Relaxed structures from a DFT study of these cases:
- isopropoxodimethylaluminium adsorbed on a full inhibitor layer of acetic acid (bound by AcOH → C2H3O2* + ½ H2; 6.7 per nm²) on bare Cu(111)
- the reaction [C2H3O2]* + AlMe2(OiPr) → Me* + [C2H3O2]AlMe(OiPr)* (AlMe2(OiPr) = isopropoxodimethylaluminium) at a full inhibitor layer of acetic acid (bound by AcOH → C2H3O2* + ½ H2; 6.7 per nm²) on bare Cu(111)
- the reaction AlMe2(OiPr) → AlMe(OiPr)* + Me* (AlMe2(OiPr) = isopropoxodimethylaluminium) at a full inhibitor layer of acetic acid (bound by AcOH → C2H3O2* + ½ H2; 6.7 per nm²) on bare Cu(111)
- the reaction AlMe2(OiPr) → C5H12AlO* + H* (by C-H scission; AlMe2(OiPr) = isopropoxodimethylaluminium) at a full inhibitor layer of acetic acid (bound by AcOH → C2H3O2* + ½ H2; 6.7 per nm²) on bare Cu(111)
- isopropoxodimethylaluminium adsorbed on a full inhibitor layer of acetic acid (bound by AcOH → C2H3O2* + ½ H2; 6.7 per nm²), less one molecule per cell, on bare Cu(111)
- the reaction [C2H3O2]* + AlMe2(OiPr) → Me* + [C2H3O2]AlMe(OiPr)* (AlMe2(OiPr) = isopropoxodimethylaluminium) at a full inhibitor layer of acetic acid (bound by AcOH → C2H3O2* + ½ H2; 6.7 per nm²), less one molecule per cell, on bare Cu(111)
- the reaction AlMe2(OiPr) → AlMe(OiPr)* + Me* (AlMe2(OiPr) = isopropoxodimethylaluminium) at a full inhibitor layer of acetic acid (bound by AcOH → C2H3O2* + ½ H2; 6.7 per nm²), less one molecule per cell, on bare Cu(111)
- the reaction AlMe2(OiPr) → C5H12AlO* + H* (by C-H scission; AlMe2(OiPr) = isopropoxodimethylaluminium) at a full inhibitor layer of acetic acid (bound by AcOH → C2H3O2* + ½ H2; 6.7 per nm²), less one molecule per cell, on bare Cu(111)

They can include metastable forms and reference structures, such as a clean host or a free molecule. Learned potentials proposed many of the starting structures, and made any amorphous part.

A slab (AlC23Cu108H40O19), relaxed in r2SCAN+rVV10 with the first 54 atoms held:
191
Lattice="13.0813 0 0 -6.5407 11.3288 0 0 0 27.5" pbc="T T F"
Cu 2.907 0 6
Cu 7.267 0 6
Cu 11.628 0 6
Cu 0.727 1.259 6
Cu 5.087 1.259 6
Cu 9.448 1.259 6
Cu -1.454 2.518 6
Cu 2.907 2.518 6
Cu 7.267 2.518 6
Cu 0.727 3.776 6
Cu 5.087 3.776 6
Cu 9.448 3.776 6
Cu -1.454 5.035 6
Cu 2.907 5.035 6
Cu 7.267 5.035 6
Cu -3.634 6.294 6
Cu 0.727 6.294 6
Cu 5.087 6.294 6
Cu -1.454 7.553 6
Cu 2.907 7.553 6
Cu 7.267 7.553 6
Cu -3.634 8.811 6
Cu 0.727 8.811 6
Cu 5.087 8.811 6
Cu -5.814 10.07 6
Cu -1.453 10.07 6
Cu 2.907 10.07 6
Cu 1.454 0 8.055
Cu 5.814 0 8.055
Cu 10.174 0 8.055
Cu -0.727 1.259 8.055
Cu 3.634 1.259 8.055
Cu 7.994 1.259 8.055
Cu 1.454 2.518 8.055
Cu 5.814 2.518 8.055
Cu 10.174 2.518 8.055
Cu -0.727 3.776 8.055
Cu 3.634 3.776 8.055
Cu 7.994 3.776 8.055
Cu -2.907 5.035 8.055
Cu 1.454 5.035 8.055
Cu 5.814 5.035 8.055
Cu -0.727 6.294 8.055
Cu 3.634 6.294 8.055
Cu 7.994 6.294 8.055
Cu -2.907 7.553 8.055
Cu 1.454 7.553 8.055
Cu 5.814 7.553 8.055
Cu -5.087 8.811 8.055
Cu -0.727 8.811 8.055
Cu 3.634 8.811 8.055
Cu -2.907 10.07 8.055
Cu 1.454 10.07 8.055
Cu 5.814 10.07 8.055
Cu 10.898 1.233 10.046
Cu 2.173 1.26 10.066
Cu 6.558 1.251 10.083
Cu 0.014 2.516 10.085
Cu 4.347 2.517 10.078
Cu 8.729 2.481 10.083
Cu 2.165 3.792 10.141
Cu 6.522 3.771 10.127
Cu 10.879 3.777 10.094
Cu 4.339 5.017 10.117
Cu 8.697 5.006 10.09
Cu -2.17 6.286 10.091
Cu 6.55 6.279 10.127
Cu 8.708 7.549 10.076
Cu 4.333 7.553 10.134
Cu -2.158 8.793 10.138
Cu 2.162 8.796 10.139
Cu 6.526 8.78 10.142
Cu -0.006 10.042 10.141
Cu 4.354 10.025 10.109
Cu -4.376 10.068 10.056
Cu -2.181 11.296 10.072
Cu 2.146 11.293 10.088
Cu 6.517 11.302 10.122
Cu -0.017 5.029 10.15
Cu 2.168 6.276 10.188
Cu -0.005 7.517 10.184
Cu 2.933 0.02 12.04
Cu 5.089 1.253 12.021
Cu 11.622 2.483 12.026
Cu 9.412 6.269 12.021
Cu -3.648 8.833 12.043
Cu 0.669 1.22 12.097
Cu 9.491 1.195 12.073
Cu 2.919 2.511 12.088
Cu 7.286 2.483 12.104
Cu 9.429 3.714 12.113
Cu 5.092 6.279 12.076
Cu 2.911 10.083 12.138
Cu 7.269 10.061 12.121
Cu 5.072 11.316 12.149
Cu 7.242 0.012 12.152
Cu 0.701 3.73 12.159
Cu 5.095 3.709 12.163
Cu -1.532 4.985 12.15
Cu 7.238 5.039 12.198
Cu -1.522 7.529 12.222
Cu 7.289 7.507 12.202
Cu 2.911 7.567 12.189
Cu 0.691 8.797 12.181
Cu 5.123 8.766 12.234
Cu -1.489 10.089 12.188
Cu 2.956 5.016 12.254
Cu 0.696 6.231 12.252
O 1.965 1.258 13.67
C 10.049 0.08 13.771
O 8.433 2.978 13.818
O -4.527 9.705 13.788
O -2.146 5.05 14.048
O 6.939 0.294 14.09
O 4.929 3.361 14.136
O 0.667 3.679 14.118
O -2.06 7.294 14.143
O 2.795 7.872 14.118
O 0.753 8.782 14.146
O -1.574 10.546 14.124
H 11.056 0.138 14.197
H 9.474 0.928 14.168
O 7.379 4.904 14.221
O 3.39 4.988 14.232
O 0.632 5.917 14.222
O 7.893 7.608 14.156
O 5.462 9.262 14.19
H 3.047 10.509 14.202
C 7.912 3.846 14.613
C -4.732 8.7 14.56
C 0.631 4.774 14.748
C -2.221 6.158 14.663
C 1.761 8.289 14.714
C -0.581 11.089 14.684
C 4.231 4.215 14.76
C 1.647 1.034 14.873
O 0.483 0.622 15.157
H 4.425 7.09 15.332
C 5.395 8.964 15.396
H 3.546 1.735 15.48
H 6.173 7.011 15.504
H 11.048 2.144 15.782
C 5.278 7.542 15.839
C 2.684 1.243 15.92
C -4.378 8.89 16.001
H -3.294 9.015 16.048
C 7.959 3.503 16.069
C -2.585 6.079 16.121
H 7.288 2.656 16.229
C 4.475 4.337 16.243
C 0.593 4.669 16.249
H 9.406 6.13 16.18
C 1.779 8.243 16.217
C -0.568 11.15 16.189
H 2.982 0.267 16.306
H 8.963 3.173 16.336
O 5.454 9.861 16.323
H 5.439 4.83 16.371
H -4.839 9.796 16.396
H 5.589 0.795 16.503
H -0.114 3.892 16.543
H -2.266 5.129 16.542
H 2.225 7.305 16.548
Al 12.544 0.229 16.604
H 1.581 4.359 16.594
H 8.397 8.04 16.603
H 0.773 8.352 16.616
H 2.405 9.059 16.59
H -1.202 10.374 16.612
H 0.453 11.057 16.555
C 11.082 1.525 16.686
H 4.545 3.354 16.707
H 7.65 4.341 16.689
H 3.709 4.938 16.726
H 0.336 5.619 16.711
H -2.169 6.916 16.677
H 10.101 1.048 16.781
H 2.269 1.796 16.763
H 5.172 7.473 16.92
H 11.195 2.201 17.54
O 0.599 0.152 17.899
H 6.963 8.929 18.727
H -4.485 9.563 18.983
H 4.944 10.447 19.133
C -6.058 11.024 19.225
C -5.516 9.605 19.339
H 11.747 0.794 19.649
C 5.587 11.104 19.728
H 1.102 0.351 19.857
H 7.542 9.255 20.374
H 5.516 10.789 20.771

A slab (C18Cu108H27O18), relaxed in r2SCAN+rVV10 with the first 54 atoms held:
171
Lattice="13.0813 0 0 -6.5407 11.3288 0 0 0 25" pbc="T T F"
Cu 2.907 0 6
Cu 7.267 0 6
Cu 11.628 0 6
Cu 0.727 1.259 6
Cu 5.087 1.259 6
Cu 9.448 1.259 6
Cu -1.454 2.518 6
Cu 2.907 2.518 6
Cu 7.267 2.518 6
Cu 0.727 3.776 6
Cu 5.087 3.776 6
Cu 9.448 3.776 6
Cu -1.454 5.035 6
Cu 2.907 5.035 6
Cu 7.267 5.035 6
Cu -3.634 6.294 6
Cu 0.727 6.294 6
Cu 5.087 6.294 6
Cu -1.454 7.553 6
Cu 2.907 7.553 6
Cu 7.267 7.553 6
Cu -3.634 8.811 6
Cu 0.727 8.811 6
Cu 5.087 8.811 6
Cu -5.814 10.07 6
Cu -1.453 10.07 6
Cu 2.907 10.07 6
Cu 1.454 0 8.056
Cu 5.814 0 8.056
Cu 10.174 0 8.056
Cu -0.727 1.259 8.056
Cu 3.634 1.259 8.056
Cu 7.994 1.259 8.056
Cu 1.454 2.518 8.056
Cu 5.814 2.518 8.056
Cu 10.174 2.518 8.056
Cu -0.727 3.776 8.056
Cu 3.634 3.776 8.056
Cu 7.994 3.776 8.056
Cu -2.907 5.035 8.056
Cu 1.454 5.035 8.056
Cu 5.814 5.035 8.056
Cu -0.727 6.294 8.056
Cu 3.634 6.294 8.056
Cu 7.994 6.294 8.056
Cu -2.907 7.553 8.056
Cu 1.454 7.553 8.056
Cu 5.814 7.553 8.056
Cu -5.087 8.811 8.056
Cu -0.727 8.811 8.056
Cu 3.634 8.811 8.056
Cu -2.907 10.07 8.056
Cu 1.454 10.07 8.056
Cu 5.814 10.07 8.056
Cu 6.553 1.242 10.076
Cu 10.892 1.232 10.057
Cu 2.176 1.258 10.071
Cu 0.012 2.514 10.079
Cu 4.344 2.512 10.085
Cu 8.719 2.488 10.057
Cu 2.169 3.784 10.138
Cu 6.525 3.768 10.122
Cu 10.891 3.781 10.093
Cu -0.018 5.03 10.146
Cu 4.339 5.013 10.111
Cu 8.7 5.006 10.086
Cu -2.17 6.285 10.091
Cu 6.55 6.271 10.125
Cu 4.335 7.553 10.134
Cu 8.704 7.552 10.086
Cu -2.178 8.792 10.15
Cu 6.522 8.783 10.13
Cu -0.01 10.037 10.143
Cu 4.337 10.031 10.098
Cu -4.365 10.062 10.079
Cu -2.185 11.294 10.08
Cu 2.155 11.285 10.123
Cu 6.545 11.298 10.089
Cu 2.167 6.277 10.188
Cu -0.007 7.524 10.181
Cu 2.166 8.794 10.154
Cu 5.105 1.248 12.027
Cu 11.621 2.467 12.048
Cu 9.402 6.272 12.019
Cu 2.935 0.015 12.072
Cu 11.645 0.003 12.056
Cu 0.674 1.225 12.101
Cu 9.497 1.223 12.069
Cu 2.928 2.515 12.12
Cu 7.293 2.471 12.083
Cu 0.689 3.732 12.131
Cu 5.11 3.712 12.149
Cu 9.447 3.716 12.083
Cu 5.087 6.275 12.07
Cu -3.676 8.818 12.113
Cu 7.267 10.065 12.121
Cu 7.258 0.009 12.16
Cu -1.538 4.986 12.171
Cu 2.947 4.999 12.236
Cu 7.258 5.021 12.213
Cu 0.686 6.232 12.246
Cu -1.524 7.529 12.203
Cu 2.92 7.538 12.209
Cu 7.247 7.492 12.183
Cu 0.703 8.79 12.187
Cu 5.095 8.808 12.197
Cu -1.492 10.08 12.181
Cu 2.914 10.09 12.185
O 2.086 1.234 13.553
O 8.527 2.86 13.747
O -4.631 9.581 13.822
O 6.91 0.306 14.076
O 5.02 3.443 14.119
O 0.639 3.674 14.07
O -2.205 5.099 14.076
O -2.159 7.346 14.086
O 2.81 7.711 14.15
O 0.813 8.734 14.128
O 5.26 9.461 14.081
O -1.549 10.464 14.12
O 3.318 10.585 14.083
O 7.553 4.811 14.224
O 3.327 4.911 14.196
O 0.558 5.907 14.205
O 7.477 7.6 14.171
C 8.049 3.725 14.576
C -2.332 6.226 14.642
C 7.955 8.673 14.59
C 4.275 4.273 14.722
C 0.574 4.757 14.715
C 1.783 8.178 14.712
C 4.352 10.132 14.654
C -0.567 11.033 14.673
C 1.643 1.026 14.788
O 0.48 0.768 15.022
H 3.427 1.879 15.611
H 3.27 0.138 15.762
C 2.719 1.08 15.831
C 8.114 3.329 16.018
H 7.507 2.429 16.139
H 5.423 5.287 16.149
C -2.781 6.23 16.078
H 9.207 6.285 16.071
C -5.094 8.966 16.057
C 4.538 10.432 16.113
C 0.519 4.627 16.212
C 4.603 4.563 16.162
C 1.727 8.099 16.213
H -5.59 9.923 16.225
C -0.515 11.038 16.178
H 5.385 11.115 16.202
H 9.141 3.06 16.267
H -4.053 9.071 16.37
H 5.625 0.66 16.541
H -0.151 3.81 16.48
H 0.691 8.048 16.544
H 3.647 10.896 16.53
H 0.52 10.958 16.506
H 1.518 4.364 16.567
H -2.485 5.312 16.579
H -2.393 7.104 16.597
H 2.292 7.237 16.561
H 7.501 8.175 16.623
H 2.18 9.001 16.629
H 4.785 9.514 16.648
H -1.113 10.226 16.586
H 4.955 3.668 16.673
H 7.753 4.122 16.667
H 3.756 5.006 16.681
H 0.209 5.558 16.681
H 2.291 1.189 16.825

A slab (AlC23Cu108H40O19), relaxed in r2SCAN+rVV10 with the first 54 atoms held:
191
Lattice="13.0813 0 0 -6.5407 11.3288 0 0 0 27.5" pbc="T T F"
Cu 2.907 0 6
Cu 7.267 0 6
Cu 11.628 0 6
Cu 0.727 1.259 6
Cu 5.087 1.259 6
Cu 9.448 1.259 6
Cu -1.454 2.518 6
Cu 2.907 2.518 6
Cu 7.267 2.518 6
Cu 0.727 3.776 6
Cu 5.087 3.776 6
Cu 9.448 3.776 6
Cu -1.454 5.035 6
Cu 2.907 5.035 6
Cu 7.267 5.035 6
Cu -3.634 6.294 6
Cu 0.727 6.294 6
Cu 5.087 6.294 6
Cu -1.454 7.553 6
Cu 2.907 7.553 6
Cu 7.267 7.553 6
Cu -3.634 8.811 6
Cu 0.727 8.811 6
Cu 5.087 8.811 6
Cu -5.814 10.07 6
Cu -1.453 10.07 6
Cu 2.907 10.07 6
Cu 1.454 0 8.055
Cu 5.814 0 8.055
Cu 10.174 0 8.055
Cu -0.727 1.259 8.055
Cu 3.634 1.259 8.055
Cu 7.994 1.259 8.055
Cu 1.454 2.518 8.055
Cu 5.814 2.518 8.055
Cu 10.174 2.518 8.055
Cu -0.727 3.776 8.055
Cu 3.634 3.776 8.055
Cu 7.994 3.776 8.055
Cu -2.907 5.035 8.055
Cu 1.454 5.035 8.055
Cu 5.814 5.035 8.055
Cu -0.727 6.294 8.055
Cu 3.634 6.294 8.055
Cu 7.994 6.294 8.055
Cu -2.907 7.553 8.055
Cu 1.454 7.553 8.055
Cu 5.814 7.553 8.055
Cu -5.087 8.811 8.055
Cu -0.727 8.811 8.055
Cu 3.634 8.811 8.055
Cu -2.907 10.07 8.055
Cu 1.454 10.07 8.055
Cu 5.814 10.07 8.055
Cu 2.172 1.238 10.089
Cu 10.894 1.243 10.062
Cu 6.512 1.262 10.113
Cu -0.012 2.501 10.122
Cu 4.355 2.512 10.147
Cu 8.684 2.503 10.09
Cu 10.907 3.748 10.117
Cu 2.16 3.762 10.114
Cu -0.021 5.016 10.111
Cu 4.336 5.01 10.15
Cu 8.698 4.994 10.115
Cu -2.188 6.275 10.065
Cu 2.18 6.275 10.134
Cu 0.007 7.539 10.051
Cu 4.36 7.526 10.149
Cu 8.704 7.543 10.091
Cu -2.198 8.805 10.117
Cu 2.193 8.784 10.078
Cu 6.529 8.776 10.15
Cu -4.376 10.034 10.148
Cu 4.343 10.034 10.102
Cu -0.017 10.058 10.064
Cu -2.183 11.317 10.105
Cu 2.194 11.323 10.099
Cu 6.557 11.289 10.085
Cu 6.514 3.768 10.171
Cu 6.54 6.259 10.159
Cu 9.457 6.268 12.031
Cu -1.432 7.553 12.04
Cu 0.734 8.834 12.02
Cu 0.723 11.318 12.046
Cu 5.068 11.273 12.049
Cu 0.718 1.23 12.138
Cu 9.449 1.264 12.12
Cu 2.866 2.495 12.104
Cu 9.476 3.713 12.13
Cu 0.652 3.787 12.132
Cu -1.527 5.016 12.143
Cu 0.691 6.312 12.104
Cu 5.09 6.27 12.147
Cu -1.426 10.055 12.148
Cu 2.877 10.103 12.14
Cu -3.628 11.293 12.099
Cu 5.035 1.229 12.183
Cu 7.236 2.443 12.172
Cu 5.033 3.752 12.229
Cu 2.825 5.011 12.182
Cu 7.327 4.953 12.245
Cu 7.303 7.508 12.163
Cu 2.881 7.554 12.165
Cu -3.587 8.785 12.201
Cu 5.077 8.816 12.171
Cu -5.788 10.045 12.195
Cu 11.632 2.457 12.259
H 12.367 1.044 12.962
C 10.373 2.62 13.779
O -0.304 7.117 13.755
O 1.815 1.351 13.86
O 2.221 9.993 14.006
O 4.891 0.952 14.128
H 9.648 1.825 14.051
O 7.353 2.379 14.136
H 9.949 3.572 14.141
O 0.496 3.945 14.093
O 2.463 4.995 14.114
O -1.87 5.563 14.091
O 5.063 6.194 14.057
O 7.652 7.319 14.07
O 2.547 7.775 14.077
O -3.411 8.296 14.128
O 5.115 9.166 14.093
O -0.937 10.155 14.065
O 4.953 3.953 14.186
O 7.729 4.59 14.171
O 7.164 10.067 14.174
C -1.066 6.418 14.523
C 2.309 8.881 14.621
C 7.592 3.463 14.733
C 1.488 4.457 14.694
C 4.969 5.11 14.692
C -4.367 7.653 14.658
C 6.15 9.538 14.712
C -1.157 11.251 14.662
C 1.347 1.238 15.032
O 0.149 1.467 15.348
Al 11.526 2.129 15.409
H 3.973 11.086 15.418
H -3.98 11.082 15.89
H 3.219 1.376 16.008
H 9.44 6.262 16.048
C -0.945 6.692 15.984
C 5.786 0.001 16.109
H 6.877 0.074 16.131
C 10.504 0.595 16.118
C 2.301 0.796 16.097
C 8.87 7.194 16.08
C 2.061 8.894 16.1
H 9.448 0.86 16.246
C 7.804 3.401 16.22
C 1.516 4.393 16.194
C 4.902 5.244 16.188
H 0.108 6.784 16.242
H -1.413 7.66 16.173
C 6.16 9.289 16.193
H 6.064 8.212 16.336
H 0.982 8.971 16.251
H 8.814 3.022 16.398
H 4.117 5.957 16.434
H 2.218 3.607 16.485
H 5.848 5.662 16.538
H 7.9 6.984 16.522
H 5.364 0.881 16.585
O -1.553 3.417 16.603
H 0.527 4.16 16.583
H 1.903 5.328 16.597
H -1.418 5.903 16.559
H 2.423 7.974 16.555
H 2.529 9.766 16.553
H 5.29 9.758 16.647
H -1.044 10.423 16.64
H 7.098 2.708 16.675
H 4.721 4.287 16.672
H 7.728 4.386 16.67
H -3.662 7.919 16.678
H 7.072 9.655 16.658
H 10.868 0.243 17.088
H 1.863 0.885 17.088
H 10.373 2.469 18.032
C 11.233 3.156 17.961
H 10.021 4.936 18.13
H -0.399 1.56 18.163
C -0.672 2.489 18.668
H 0.199 3.15 18.662
C -2.237 4.452 18.658
H -1.389 5.142 18.681
H -0.919 2.257 19.707
H 10.533 4.263 19.687

A slab (AlC23Cu108H40O19), relaxed in r2SCAN+rVV10 with the first 54 atoms held:
191
Lattice="13.0813 0 0 -6.5407 11.3288 0 0 0 27.5" pbc="T T F"
Cu 2.907 0 6
Cu 7.267 0 6
Cu 11.628 0 6
Cu 0.727 1.259 6
Cu 5.087 1.259 6
Cu 9.448 1.259 6
Cu -1.454 2.518 6
Cu 2.907 2.518 6
Cu 7.267 2.518 6
Cu 0.727 3.776 6
Cu 5.087 3.776 6
Cu 9.448 3.776 6
Cu -1.454 5.035 6
Cu 2.907 5.035 6
Cu 7.267 5.035 6
Cu -3.634 6.294 6
Cu 0.727 6.294 6
Cu 5.087 6.294 6
Cu -1.454 7.553 6
Cu 2.907 7.553 6
Cu 7.267 7.553 6
Cu -3.634 8.811 6
Cu 0.727 8.811 6
Cu 5.087 8.811 6
Cu -5.814 10.07 6
Cu -1.453 10.07 6
Cu 2.907 10.07 6
Cu 1.454 0 8.055
Cu 5.814 0 8.055
Cu 10.174 0 8.055
Cu -0.727 1.259 8.055
Cu 3.634 1.259 8.055
Cu 7.994 1.259 8.055
Cu 1.454 2.518 8.055
Cu 5.814 2.518 8.055
Cu 10.174 2.518 8.055
Cu -0.727 3.776 8.055
Cu 3.634 3.776 8.055
Cu 7.994 3.776 8.055
Cu -2.907 5.035 8.055
Cu 1.454 5.035 8.055
Cu 5.814 5.035 8.055
Cu -0.727 6.294 8.055
Cu 3.634 6.294 8.055
Cu 7.994 6.294 8.055
Cu -2.907 7.553 8.055
Cu 1.454 7.553 8.055
Cu 5.814 7.553 8.055
Cu -5.087 8.811 8.055
Cu -0.727 8.811 8.055
Cu 3.634 8.811 8.055
Cu -2.907 10.07 8.055
Cu 1.454 10.07 8.055
Cu 5.814 10.07 8.055
Cu 6.536 11.307 10.044
Cu 2.163 1.249 10.08
Cu 6.558 1.255 10.077
Cu 10.875 1.265 10.108
Cu -0.022 2.535 10.078
Cu 4.346 2.499 10.114
Cu 8.735 2.501 10.093
Cu 2.176 3.761 10.126
Cu 6.52 3.772 10.081
Cu 10.89 3.752 10.105
Cu 0.008 5.037 10.114
Cu 4.342 5.018 10.118
Cu 8.703 5.006 10.106
Cu -2.178 6.286 10.107
Cu 6.528 6.297 10.071
Cu 4.348 7.545 10.148
Cu 8.723 7.537 10.092
Cu 2.154 8.788 10.148
Cu 6.525 8.819 10.095
Cu -4.366 10.03 10.114
Cu -0.012 10.041 10.147
Cu 4.352 10.049 10.116
Cu -2.172 11.305 10.075
Cu 2.169 11.304 10.142
Cu 2.186 6.296 10.152
Cu 0.005 7.526 10.156
Cu -2.195 8.79 10.151
Cu 0.685 1.268 12.049
Cu -3.639 11.315 12.049
Cu 11.623 0.02 12.073
Cu 5.122 1.234 12.064
Cu 7.3 2.563 12.055
Cu 0.744 3.73 12.143
Cu 5.07 3.687 12.128
Cu -1.46 4.989 12.102
Cu 7.229 5.078 12.1
Cu 5.084 6.281 12.125
Cu 9.408 6.266 12.086
Cu 7.251 7.585 12.057
Cu -5.803 10.145 12.12
Cu 2.927 10.062 12.145
Cu 9.436 1.228 12.169
Cu 2.882 2.434 12.161
Cu 9.488 3.763 12.164
Cu 2.925 4.98 12.157
Cu 0.741 6.227 12.201
Cu -1.464 7.506 12.153
Cu 2.932 7.544 12.209
Cu -3.696 8.777 12.229
Cu 0.702 8.808 12.21
Cu 5.146 8.831 12.182
Cu -1.544 10.043 12.169
Cu 0.703 11.318 12.155
Cu -1.465 2.537 12.318
H 12.35 1.184 13.018
O 6.209 0.744 13.844
O 8.025 3.238 13.84
C -1.841 3.903 13.839
O 6.12 5.687 13.806
H -1.333 4.879 14.043
O 9.114 6.166 14
O 9.159 1.34 14.133
O 2.831 1.984 14.106
O 5.265 3.644 14.116
O 2.902 4.988 14.105
O 0.865 5.907 14.15
O -1.357 7.54 14.092
O 5.891 8.591 14.051
O 3.187 10 14.062
O -5.915 10.428 14.091
O -1.882 10.489 14.127
H 10.223 4.084 14.211
O 3.138 7.762 14.16
O -4.008 8.4 14.177
O 0.467 8.84 14.172
O 0.834 2.858 14.538
C 5.415 0.051 14.573
C 8.529 2.319 14.578
C 5.674 4.736 14.551
C 1.915 5.484 14.713
C -3.943 7.241 14.664
C -0.463 8.177 14.71
C 3.206 8.904 14.687
C 6.602 9.454 14.653
C 1.918 2.266 14.904
H 11.292 0.452 15.15
Al -0.878 2.911 15.296
C 11.711 1.111 15.911
C 5.426 0.361 16.039
C 5.677 5.016 16.021
C 8.372 2.494 16.058
C 6.765 9.292 16.137
H 5.309 1.438 16.161
C 1.968 5.548 16.209
H 5.157 5.96 16.19
C -3.823 7.061 16.151
C -0.548 8.144 16.209
C 3.303 8.992 16.184
H 12.605 0.63 16.319
C 2.102 1.89 16.342
H 7.328 2.705 16.285
H -2.954 6.427 16.327
H 6.401 0.082 16.445
H 1.977 0.807 16.419
H 8.959 3.365 16.365
H 6.709 5.136 16.355
H 6.66 8.246 16.416
H -5.348 9.681 16.444
H 8.382 6.53 16.525
H 1.967 6.597 16.507
H -0.538 7.104 16.538
H -1.499 8.583 16.511
H 3.699 9.962 16.478
H 8.718 1.614 16.593
H 3.12 2.131 16.643
H 5.198 4.213 16.578
H 1.069 5.077 16.614
H 2.866 5.066 16.587
H 3.913 8.18 16.578
H 2.297 8.892 16.594
H 5.985 9.867 16.637
H -1.904 11.153 16.559
H 10.984 1.167 16.729
O -0.759 3.974 16.691
H -3.717 8.007 16.673
H 0.266 8.695 16.672
H 1.383 2.389 16.985
H 10.767 3.395 17.922
C -1.296 3.819 17.983
H -2.016 5.861 18.082
H -0.388 1.887 18.378
C -1.39 5.18 18.659
H -0.392 5.621 18.739
C -0.456 2.874 18.837
H 0.553 3.279 18.954
H -1.81 5.094 19.664
H -0.892 2.759 19.832
